Relaxed structures from a DFT study of the etch step (*Ge)2(*SiF)GeF → the surface without it + GeF2(g) (GeF2 leaving, with its neighbour's F) on Si0.5Ge0.5(100)-(2×1), with one F on each dimer atom

They can include metastable forms and reference structures, such as a clean host or a free molecule. Learned potentials proposed many of the starting structures, and made any amorphous part.

A slab (F6Ge27H16Si28), relaxed in r2SCAN+rVV10 with the first 32 atoms held:
77
Lattice="11.0667 0 0 0 11.0667 0 0 0 25" pbc="T T F"
H 3.598 0.842 6.015
H 9.121 0.841 6.005
H 4.704 1.916 6.021
H 10.257 1.954 6.036
H 0.807 3.582 6.037
H 6.372 3.599 6.016
H 1.93 4.685 6.029
H 7.483 4.721 6.046
H 9.133 6.326 6.044
H 3.584 6.371 6
H 4.724 7.489 6.036
H 10.237 7.505 6.044
H 0.831 9.102 6.049
H 6.342 9.119 6.042
H 1.928 10.234 6.016
H 7.467 10.225 6.018
Ge 2.767 0 6.959
Ge 8.3 0 6.959
Si 0 2.767 6.959
Ge 5.533 2.767 6.959
Ge 2.767 5.533 6.959
Si 8.3 5.533 6.959
Si 0 8.3 6.959
Si 5.533 8.3 6.959
Si 1.383 1.383 8.343
Ge 6.917 1.383 8.343
Si 4.15 4.15 8.343
Ge 9.683 4.15 8.343
Si 1.383 6.917 8.343
Si 6.917 6.917 8.343
Ge 4.15 9.683 8.343
Ge 9.683 9.683 8.343
Si 2.73 2.804 9.686
Si 0.037 5.513 9.71
Ge 5.516 5.551 9.706
Ge 2.745 8.286 9.732
Si 8.265 8.291 9.701
Si 5.548 11.064 9.723
Ge 0.024 0.02 9.752
Ge 8.337 2.735 9.786
Ge 4.138 1.407 11.033
Si 6.919 4.185 11.021
Ge 9.649 6.873 11.037
Si 1.344 4.117 11.125
Si 1.412 9.686 11.088
Si 9.745 1.365 11.186
Ge 4.138 6.938 11.199
Ge 6.911 9.681 11.153
Ge 5.604 2.829 12.424
Si 8.237 5.474 12.416
Ge 11.06 8.298 12.406
Si 2.793 11.056 12.396
Ge 8.371 0.002 12.611
Si 0.011 2.736 12.563
Ge 2.71 5.49 12.568
Si 5.532 8.324 12.593
Si 1.452 1.303 13.832
Si 6.855 6.814 13.839
Ge 7.14 1.673 13.94
Ge 9.39 3.93 13.892
Si 9.768 9.615 13.928
Si 4.199 9.828 13.855
Ge 4.251 4.234 13.978
Ge 1.233 6.863 13.955
Ge 8.743 7.716 15.028
Si 5.197 0.608 15.099
Ge 3.335 2.237 15.053
Si 6.216 4.949 15.143
Si 10.369 5.852 15.133
Ge 2.284 8.855 15.077
Si 0.512 10.593 15.083
F 5.492 0.153 16.599
F 10.753 5.542 16.649
F 0.165 11.007 16.586
F 2.863 2.579 16.702
F 8.261 8.126 16.66
F 2.733 8.482 16.721

A slab (F6Ge27H16Si28), relaxed in r2SCAN+rVV10 with the first 32 atoms held:
77
Lattice="11.0667 0 0 0 11.0667 0 0 0 25" pbc="T T F"
H 3.598 0.842 6.015
H 9.121 0.841 6.005
H 4.704 1.916 6.021
H 10.257 1.954 6.036
H 0.807 3.582 6.037
H 6.372 3.599 6.016
H 1.93 4.685 6.029
H 7.483 4.721 6.046
H 9.133 6.326 6.044
H 3.584 6.371 6
H 4.724 7.489 6.036
H 10.237 7.505 6.044
H 0.831 9.102 6.049
H 6.342 9.119 6.042
H 1.928 10.234 6.016
H 7.467 10.225 6.018
Ge 2.767 0 6.959
Ge 8.3 0 6.959
Si 0 2.767 6.959
Ge 5.533 2.767 6.959
Ge 2.767 5.533 6.959
Si 8.3 5.533 6.959
Si 0 8.3 6.959
Si 5.533 8.3 6.959
Si 1.383 1.383 8.343
Ge 6.917 1.383 8.343
Si 4.15 4.15 8.343
Ge 9.683 4.15 8.343
Si 1.383 6.917 8.343
Si 6.917 6.917 8.343
Ge 4.15 9.683 8.343
Ge 9.683 9.683 8.343
Si 2.74 2.807 9.682
Si 0.041 5.518 9.721
Ge 5.524 5.542 9.722
Ge 2.725 8.308 9.726
Si 8.258 8.287 9.695
Si 5.545 11.054 9.732
Ge 0.007 0.036 9.753
Ge 8.351 2.722 9.765
Ge 4.136 1.41 11.037
Si 6.954 4.141 11.013
Ge 9.637 6.885 11.041
Si 1.387 4.133 11.125
Si 1.385 9.713 11.09
Si 9.732 1.379 11.2
Ge 4.115 6.955 11.176
Ge 6.901 9.642 11.161
Si 2.767 0.017 12.4
Ge 5.585 2.852 12.426
Si 8.204 5.491 12.412
Ge 11.036 8.321 12.41
Si 0.048 2.762 12.529
Ge 2.746 5.519 12.601
Si 5.496 8.286 12.619
Ge 8.343 11.043 12.583
Si 1.481 1.386 13.838
Si 6.667 6.6 13.84
Ge 9.602 4.094 13.869
Si 9.691 9.587 13.924
Si 4.116 9.795 13.857
Ge 6.981 1.459 13.96
Ge 4.519 4.455 13.956
Ge 1.272 6.944 13.961
Si 5.084 0.521 15.07
Ge 3.441 2.384 15.068
Si 7.646 3.453 15.105
Si 10.457 5.968 15.092
Ge 8.611 7.621 15.052
Ge 2.23 8.908 15.085
Si 0.46 10.643 15.077
F 0.088 0.003 16.57
F 5.413 0.118 16.581
F 10.785 5.578 16.607
F 2.912 2.633 16.713
F 8.254 8.094 16.694
F 2.672 8.553 16.735
